Relaxed structures from a DFT study of these cases:
- the etch reaction Cu(s) + 2 HCl(g) + 2 NH3(g) → CuCl2(NH3)2(g) + H2(g) of bulk Cu (Fm-3m)
- the reaction Cu* + 2 HCl(g) + 2 NH3(g) → CuCl2(NH3)2(g) + H2(g) at the added Cu atom (originally bonded to 3 Cu) on Cu(111) with an adatom

They can include metastable forms and reference structures, such as a clean host or a free molecule. Learned potentials proposed many of the starting structures, and made any amorphous part.

A molecule (2 Cl, 1 Cu, 6 H and 2 N atoms, net moment 1 μB), relaxed in r2SCAN+rVV10:
11
pbc="F F F"
Cu 0 0.004 0.002
Cl 0.216 1.69 -1.437
Cl -0.213 -1.667 1.458
N 1.98 -0.275 -0.009
H 2.317 -0.399 0.939
H 2.439 0.511 -0.457
H 2.199 -1.123 -0.52
N -1.981 0.269 0.001
H -2.209 1.072 0.577
H -2.442 -0.549 0.384
H -2.306 0.466 -0.938
